Relaxed structures: Pnma LaAsTe(001) on F-43m GaAs(100)

2 cells of LaAsTe(001) on 4 of GaAs(100), with [010] along [01-1]; the film is strained by +1.2% and −4.5% in the plane and +1.3% along its normal. The learned potential PET-MAD placed the film on the substrate, for up to three pairs of terminations. DFT then relaxed up to 6 Å on each side of the interface, with the rest of the substrate held and the rest of the film rigid, and the same atoms of each slab alone.

The interface (52 As, 32 Ga, 20 La and 20 Te atoms), relaxed in r2SCAN+rVV10:
124
Lattice="0 7.9899 0 -7.9899 0 0 0 0 60.48" pbc="T T F"
Ga 0.001 -0.001 6.64
Ga -3.994 3.994 6.64
As -3.998 1.708 6.734
As -0.006 2.286 6.735
As -0.003 5.703 6.734
As -4.001 6.281 6.735
Ga -5.996 1.995 8.242
Ga -2.002 1.996 8.241
Ga -5.997 5.991 8.241
Ga -2.001 5.99 8.242
As -5.991 3.991 9.688
As -2 3.992 9.69
As -5.995 7.987 9.69
As -1.996 7.986 9.688
Ga -3.995 0 11.097
Ga 0 0 11.097
Ga -3.995 3.995 11.097
Ga 0 3.995 11.097
As -3.995 1.998 12.51
As 0 1.998 12.51
As -3.995 5.992 12.51
As 0 5.992 12.51
Ga -5.992 1.998 13.922
Ga -1.998 1.998 13.922
Ga -5.992 5.992 13.922
Ga -1.998 5.992 13.922
As -5.992 0 15.334
As -1.998 0 15.334
As -5.992 3.995 15.334
As -1.998 3.995 15.334
Ga -3.995 0 16.747
Ga 0 0 16.747
Ga -3.995 3.995 16.747
Ga 0 3.995 16.747
As -3.995 1.998 18.159
As 0 1.998 18.159
As -3.995 5.992 18.159
As 0 5.992 18.159
Ga -5.992 1.998 19.572
Ga -1.998 1.998 19.572
Ga -5.992 5.992 19.572
Ga -1.998 5.992 19.572
As -5.992 0 20.984
As -1.998 0 20.984
As -5.992 3.995 20.984
As -1.998 3.995 20.984
Ga -3.988 0.002 22.392
Ga -0.009 0.002 22.401
Ga -3.982 3.997 22.409
Ga -0.009 3.997 22.402
As -3.953 1.985 23.806
As -0.034 2 23.832
As -3.953 6.009 23.806
As -0.034 5.995 23.832
Ga -5.955 1.951 25.181
Ga -5.955 6.045 25.182
Ga -2.043 1.917 25.36
Ga -2.043 6.08 25.36
Ga -0.078 3.998 26.23
As -6.139 0.004 26.621
As -5.773 3.999 26.645
As -1.747 0.004 26.903
As -2.288 3.998 26.853
Ga -4.004 0.006 27.794
La -7.068 0.008 29.543
Te -4.483 2.02 29.52
Te -4.483 5.984 29.522
La -6.996 4.003 29.577
As -1.879 0.009 30.726
As -1.861 4.004 30.684
As -0.482 2.008 31.584
As -0.482 6 31.584
Te -5.923 0.01 32.692
La -3.398 1.999 32.726
Te -5.903 4.005 32.673
La -3.398 6.01 32.726
La -7.386 2.004 34.743
La -7.386 5.998 34.743
Te -1.922 0.005 34.772
Te -1.922 4 34.772
As -4.49 2.057 35.925
As -4.49 6.052 35.925
As -5.851 3.97 36.779
As -5.851 7.965 36.779
Te -0.44 2.022 37.938
Te -0.44 6.016 37.938
La -2.963 0.026 37.968
La -2.963 4.021 37.968
La -6.957 0.026 39.984
Te -4.436 2.022 40.016
La -6.957 4.021 39.984
Te -4.436 6.017 40.016
As -1.857 3.972 41.176
As -1.857 7.967 41.176
As -0.496 2.054 42.028
As -0.496 6.049 42.028
Te -5.918 0.005 43.181
La -3.393 2.005 43.214
Te -5.918 4 43.181
La -3.393 6 43.214
La -7.386 2.004 45.233
La -7.386 5.998 45.233
Te -1.922 0.005 45.262
Te -1.922 4 45.262
As -4.49 2.057 46.416
As -4.49 6.052 46.416
As -5.851 3.97 47.269
As -5.851 7.965 47.269
Te -0.44 2.022 48.428
Te -0.44 6.016 48.428
La -2.963 0.026 48.458
La -2.963 4.021 48.458
Te -4.576 2.019 50.339
Te -4.576 6.014 50.339
La -7.034 0.023 50.589
La -7.034 4.018 50.589
As -1.875 0.023 51.684
As -1.875 4.017 51.684
As -0.604 2.023 52.654
As -0.604 6.018 52.654
La -3.657 2.017 53.297
La -3.657 6.012 53.297
Te -5.908 0.016 53.884
Te -5.908 4.011 53.884

The strained slab of Pnma LaAsTe(001) alone (20 As, 20 La and 20 Te atoms), relaxed in r2SCAN+rVV10:
60
Lattice="0 7.9899 0 -7.9899 0 0 0 0 38.4" pbc="T T F"
Te -4.4 2.007 6.992
Te -4.401 6.002 6.991
La -6.703 0.01 7.443
La -6.703 4.005 7.443
As -1.774 0.01 8.156
As -1.774 4.005 8.156
As -0.448 2.007 9.166
As -0.448 6.002 9.165
La -3.32 2.007 10.233
La -3.32 6.002 10.232
Te -5.793 0.011 10.42
Te -5.793 4.006 10.42
La -7.394 2.004 12.347
La -7.394 5.998 12.347
Te -1.929 0.005 12.377
Te -1.929 4 12.377
As -4.497 2.057 13.53
As -4.497 6.052 13.53
As -5.858 3.97 14.384
As -5.858 7.965 14.384
Te -0.447 2.022 15.543
Te -0.447 6.017 15.543
La -2.97 0.026 15.573
La -2.97 4.021 15.573
La -6.964 0.026 17.589
Te -4.443 2.023 17.62
La -6.964 4.021 17.589
Te -4.443 6.018 17.62
As -1.864 3.972 18.781
As -1.864 7.967 18.781
As -0.503 2.054 19.633
As -0.503 6.049 19.633
Te -5.925 0.005 20.786
La -3.4 2.005 20.818
Te -5.925 4 20.786
La -3.4 6 20.818
La -7.394 2.004 22.838
La -7.394 5.998 22.838
Te -1.929 0.005 22.867
Te -1.929 4 22.867
As -4.497 2.057 24.02
As -4.497 6.052 24.02
As -5.858 3.97 24.874
As -5.858 7.965 24.874
Te -0.447 2.022 26.033
Te -0.447 6.017 26.033
La -2.97 0.026 26.063
La -2.97 4.021 26.063
Te -4.583 2.019 27.944
Te -4.583 6.014 27.944
La -7.041 0.023 28.194
La -7.041 4.018 28.194
As -1.882 0.023 29.289
As -1.882 4.018 29.289
As -0.611 2.023 30.259
As -0.611 6.018 30.259
La -3.664 2.017 30.902
La -3.664 6.012 30.902
Te -5.915 0.016 31.489
Te -5.915 4.011 31.489

The interface (52 As, 32 Ga, 20 La and 20 Te atoms), relaxed in r2SCAN+rVV10:
124
Lattice="0 7.9899 0 -7.9899 0 0 0 0 64" pbc="T T F"
As -3.993 1.977 7.432
As -7.988 5.972 7.432
Ga -5.493 1.994 9.217
Ga -2.501 1.994 9.224
Ga -6.496 5.989 9.224
Ga -1.498 5.989 9.217
As -5.992 3.991 10.545
As -1.999 3.994 10.544
As -5.993 7.989 10.544
As -1.997 7.986 10.545
Ga 0 0.022 11.977
Ga -3.995 4.017 11.977
Ga -0.001 3.974 11.976
Ga -3.996 7.969 11.976
As -3.995 1.998 13.392
As 0 1.998 13.392
As -3.995 5.992 13.392
As 0 5.992 13.392
Ga -5.992 1.998 14.804
Ga -1.998 1.998 14.804
Ga -5.992 5.992 14.804
Ga -1.998 5.992 14.804
As -5.992 0 16.217
As -1.998 0 16.217
As -5.992 3.995 16.217
As -1.998 3.995 16.217
Ga -3.995 0 17.629
Ga 0 0 17.629
Ga -3.995 3.995 17.629
Ga 0 3.995 17.629
As -3.995 1.998 19.041
As 0 1.998 19.041
As -3.995 5.992 19.041
As 0 5.992 19.041
Ga -5.992 1.998 20.454
Ga -1.998 1.998 20.454
Ga -5.992 5.992 20.454
Ga -1.998 5.992 20.454
As -5.992 0 21.866
As -1.998 0 21.866
As -5.992 3.995 21.866
As -1.998 3.995 21.866
Ga -3.995 0 23.279
Ga 0 0 23.279
Ga -3.995 3.995 23.279
Ga 0 3.995 23.279
As -3.955 2.003 24.673
As -0.039 2 24.681
As -7.978 5.99 24.707
As -3.96 5.985 24.717
Ga -5.99 2.037 26
Ga -5.97 5.915 26.12
Ga -1.997 2.038 26.177
Ga -1.963 5.949 26.168
As -5.967 0.037 27.41
As -6.136 3.912 27.527
As -1.931 7.986 27.577
As -1.881 4.002 27.674
Ga -4.055 3.979 28.772
Ga -4.003 0.097 28.863
Ga -7.872 0.43 28.852
Ga -7.952 4.142 29.379
As -4.71 6.036 30.044
As -7.939 1.879 30.655
Te -3.682 2.042 30.688
La -6.067 3.979 31.949
La -5.947 0.024 32.127
Te -3.223 5.944 32.131
As -0.726 3.932 33.394
As -0.709 7.981 33.391
As -7.352 5.951 34.225
As -7.271 1.983 34.286
Te -4.733 3.939 35.237
Te -4.72 7.988 35.261
La -2.181 1.972 35.431
La -2.229 5.961 35.424
La -6.161 1.966 37.383
Te -0.696 3.962 37.412
La -6.161 5.961 37.383
Te -0.696 7.957 37.412
As -3.265 2.019 38.566
As -3.265 6.014 38.566
As -4.626 3.933 39.419
As -4.626 7.928 39.419
Te -7.205 1.984 40.578
La -1.738 3.983 40.608
Te -7.205 5.979 40.578
La -1.738 7.978 40.608
La -5.732 3.983 42.624
La -5.732 7.978 42.624
Te -3.21 1.985 42.656
Te -3.21 5.98 42.656
As -0.632 3.935 43.816
As -0.632 7.93 43.816
As -7.261 2.016 44.668
As -7.261 6.011 44.668
Te -4.693 3.962 45.821
Te -4.693 7.957 45.821
La -2.168 1.967 45.854
La -2.168 5.962 45.854
La -6.161 1.966 47.873
Te -0.696 3.962 47.902
La -6.161 5.961 47.873
Te -0.696 7.957 47.902
As -3.265 2.019 49.056
As -3.265 6.014 49.056
As -4.626 3.933 49.909
As -4.626 7.928 49.909
Te -7.205 1.984 51.069
La -1.738 3.983 51.098
Te -7.205 5.979 51.069
La -1.738 7.978 51.098
Te -3.351 1.981 52.979
Te -3.351 5.976 52.979
La -5.808 3.98 53.229
La -5.808 7.975 53.229
As -0.649 3.98 54.324
As -0.649 7.975 54.324
As -7.368 1.985 55.294
As -7.368 5.98 55.294
La -2.431 1.979 55.937
La -2.431 5.974 55.937
Te -4.683 3.973 56.524
Te -4.683 7.968 56.524
